Relaxed surfaces of YIn3 (Pm-3m)

Miller indices refer to the conventional cell with roughly a = 4.5 Å. A slab's termination, or an adsorbate's site, needn't be the most stable one. Unless it was free, the lattice is the bulk crystal's, which may come from another functional.

A (111) slab (18 In and 6 Y atoms), relaxed in LDA:
24
Lattice="6.3786 0 0 3.1893 5.524 0 0 0 28.3202" pbc="T T F"
In 1.571 0.907 7.461
In 4.808 0.907 7.461
In 3.189 3.71 7.461
Y 6.379 3.683 7.769
In 6.379 1.801 10.204
In 4.749 4.624 10.204
In 8.009 4.624 10.204
Y 3.189 1.841 10.305
Y 0 0 12.85
In 4.79 2.765 12.852
In 7.967 2.765 12.852
In 6.379 5.517 12.852
In 1.589 0.917 15.468
In 4.79 0.917 15.468
In 3.189 3.689 15.468
Y 6.379 3.683 15.471
Y 3.189 1.841 18.015
In 6.379 1.882 18.116
In 4.819 4.583 18.116
In 7.938 4.583 18.116
Y 0 0 20.552
In 4.808 2.776 20.86
In 7.95 2.776 20.86
In 6.379 5.497 20.86

A (110) slab (30 In and 10 Y atoms), relaxed in LDA:
40
Lattice="6.3786 0 0 0 9.0207 0 0 0 31.2465" pbc="T T F"
In 1.625 6.766 7.801
In 4.753 6.766 7.801
In 3.189 0.043 8.983
In 3.189 4.467 8.983
Y 0 4.563 9.38
Y 0 8.968 9.38
In 1.638 2.255 10.652
In 4.741 2.255 10.652
In 1.683 6.766 10.863
In 4.696 6.766 10.863
In 0 0.039 12.438
Y 3.189 0.041 12.441
In 0 4.472 12.438
Y 3.189 4.47 12.441
In 1.602 2.255 14.025
In 4.776 2.255 14.025
In 1.599 6.766 14.036
In 4.78 6.766 14.036
Y 0 0 15.623
In 3.189 0 15.623
Y 0 4.51 15.623
In 3.189 4.51 15.623
In 1.599 2.255 17.21
In 4.78 2.255 17.21
In 1.602 6.766 17.222
In 4.776 6.766 17.222
In 0 4.549 18.808
Y 3.189 4.551 18.806
In 0 8.982 18.808
Y 3.189 8.98 18.806
In 1.683 2.255 20.384
In 4.696 2.255 20.384
In 1.638 6.766 20.594
In 4.741 6.766 20.594
Y 0 0.052 21.866
Y 0 4.458 21.866
In 3.189 4.553 22.264
In 3.189 8.978 22.264
In 1.625 2.255 23.446
In 4.753 2.255 23.446

A (211) slab (42 In and 14 Y atoms), relaxed in LDA:
56
Lattice="6.3786 0 0 0 15.6243 0 0 0 28.1894" pbc="T T F"
In 3.189 0.166 7.687
Y 0 0.03 7.847
In 1.624 2.672 8.462
In 4.754 2.672 8.462
In 1.662 10.421 8.657
In 4.717 10.421 8.657
In 0 12.926 9.236
In 0 5.281 9.351
Y 3.189 13.079 9.452
Y 3.189 5.181 9.614
In 1.61 7.82 10.194
In 4.769 7.82 10.194
In 1.612 0.036 10.434
In 4.767 0.036 10.434
In 3.189 2.568 11.309
Y 0 2.615 11.379
Y 0 10.393 11.384
In 3.189 10.408 11.366
In 1.573 5.231 12.233
In 4.805 5.231 12.233
In 1.573 13.029 12.182
In 4.806 13.029 12.182
In 0 7.795 13.098
In 0 0 13.189
Y 3.189 7.809 13.211
Y 3.189 15.6 13.199
In 1.595 2.604 14.095
In 4.784 2.604 14.095
In 1.595 10.416 14.095
In 4.784 10.416 14.095
Y 0 5.232 14.991
In 3.189 5.209 15.001
Y 0 13.024 14.979
In 3.189 13.038 15.091
In 1.616 7.803 16.008
In 4.762 7.803 16.008
In 1.616 15.601 15.957
In 4.763 15.601 15.957
Y 3.189 2.593 16.81
In 0 10.424 16.823
Y 3.189 10.44 16.805
In 0 2.64 16.88
In 1.577 5.173 17.756
In 4.801 5.173 17.756
In 1.58 13.012 17.995
In 4.799 13.012 17.995
Y 0 0.027 18.575
Y 0 7.753 18.738
In 3.189 15.552 18.838
In 3.189 7.906 18.954
In 1.528 10.411 19.532
In 4.851 10.411 19.532
In 1.565 2.536 19.728
In 4.813 2.536 19.728
Y 3.189 5.178 20.342
In 0 5.042 20.502

A (221) slab (42 In and 14 Y atoms), relaxed in LDA:
56
Lattice="6.3786 0 0 0 19.1358 0 0 0 25.8241" pbc="T T F"
In 1.558 1.397 7.759
In 4.821 1.397 7.759
In 0 17.957 8.237
In 3.189 8.402 8.298
Y 0 8.472 8.513
Y 3.189 18.02 8.539
In 1.597 5.835 9.039
In 4.781 5.835 9.039
In 1.607 15.316 8.996
In 4.772 15.316 8.996
In 0 3.28 9.5
In 3.189 12.77 9.691
Y 3.189 3.157 9.938
Y 0 12.764 9.98
In 1.645 10.14 10.516
In 4.733 10.14 10.516
In 1.546 0.508 10.684
In 4.833 0.508 10.684
In 0 7.464 11.404
In 3.189 17.005 11.429
Y 3.189 7.46 11.478
Y 0 17 11.471
In 1.576 4.797 12.073
In 4.803 4.797 12.073
In 1.617 14.343 12.127
In 4.762 14.343 12.127
Y 0 2.126 12.912
In 3.189 2.126 12.912
In 0 11.694 12.912
Y 3.189 11.694 12.912
In 1.617 9.045 13.698
In 4.762 9.045 13.698
In 1.576 18.591 13.751
In 4.803 18.591 13.751
Y 3.189 15.928 14.346
Y 0 6.388 14.353
In 3.189 6.383 14.395
In 0 15.925 14.42
In 1.546 3.745 15.14
In 4.833 3.745 15.14
In 1.645 13.249 15.308
In 4.733 13.249 15.308
Y 0 10.624 15.844
Y 3.189 1.096 15.886
In 3.189 10.618 16.133
In 0 0.972 16.324
In 1.607 8.072 16.828
In 4.772 8.072 16.828
In 1.597 17.553 16.786
In 4.781 17.553 16.786
Y 3.189 5.368 17.285
Y 0 14.916 17.311
In 3.189 14.986 17.526
In 0 5.431 17.587
In 1.558 2.855 18.065
In 4.821 2.855 18.065
